Relaxed crystal structures

YbFeGe (C2/m), relaxed in r2SCAN:
{"group": "C2/m", "cell": {"a": 10.569, "b": 3.876, "c": 6.977, "beta": 125.08}, "sites": [["Yb", "4i", 0.0631, 0, 0.2922], ["Fe", "4i", 0.2851, 0, 0.9237], ["Ge", "4i", 0.3509, 0, 0.326]]}

ZrVGe (I4/mmm), relaxed in PBE:
{"group": "I4/mmm", "cell": {"a": 3.747, "c": 14.56}, "sites": [["Zr", "4e", 0, 0, 0.3236], ["V", "4c", 0, 0.5, 0], ["Ge", "4e", 0, 0, 0.1269]]}

ThVGe (P4/nmm), relaxed in r2SCAN:
{"group": "P4/nmm", "origin": 2, "cell": {"a": 4.029, "c": 7.971}, "sites": [["Th", "2c", 0.25, 0.25, 0.65], ["V", "2a", 0.75, 0.25, 0], ["Ge", "2c", 0.25, 0.25, 0.215]]}

LuVGe (P4/nmm), relaxed in r2SCAN:
{"group": "P4/nmm", "origin": 2, "cell": {"a": 3.834, "c": 7.454}, "sites": [["Lu", "2c", 0.25, 0.25, 0.6512], ["V", "2a", 0.75, 0.25, 0], ["Ge", "2c", 0.25, 0.25, 0.2359]]}

YVGe (P4/nmm), relaxed in r2SCAN:
{"group": "P4/nmm", "origin": 2, "cell": {"a": 3.886, "c": 7.727}, "sites": [["Y", "2c", 0.25, 0.25, 0.6524], ["V", "2a", 0.75, 0.25, 0], ["Ge", "2c", 0.25, 0.25, 0.2235]]}

YVGe (I4/mmm), relaxed in r2SCAN:
{"group": "I4/mmm", "cell": {"a": 3.889, "c": 15.484}, "sites": [["Y", "4e", 0, 0, 0.3271], ["V", "4c", 0, 0.5, 0], ["Ge", "4e", 0, 0, 0.1143]]}

LuVGe (I4/mmm), relaxed in r2SCAN:
{"group": "I4/mmm", "cell": {"a": 3.832, "c": 14.963}, "sites": [["Lu", "4e", 0, 0, 0.3265], ["V", "4c", 0, 0.5, 0], ["Ge", "4e", 0, 0, 0.1204]]}

LaVGe (I4/mmm), relaxed in r2SCAN:
{"group": "I4/mmm", "cell": {"a": 4.238, "c": 15.683}, "sites": [["La", "4e", 0, 0, 0.3385], ["V", "4c", 0, 0.5, 0], ["Ge", "4e", 0, 0, 0.1117]]}

MgVGe (I4/mmm), relaxed in r2SCAN:
{"group": "I4/mmm", "cell": {"a": 3.85, "c": 13.688}, "sites": [["Mg", "4e", 0, 0, 0.33], ["V", "4c", 0, 0.5, 0], ["Ge", "4e", 0, 0, 0.1299]]}
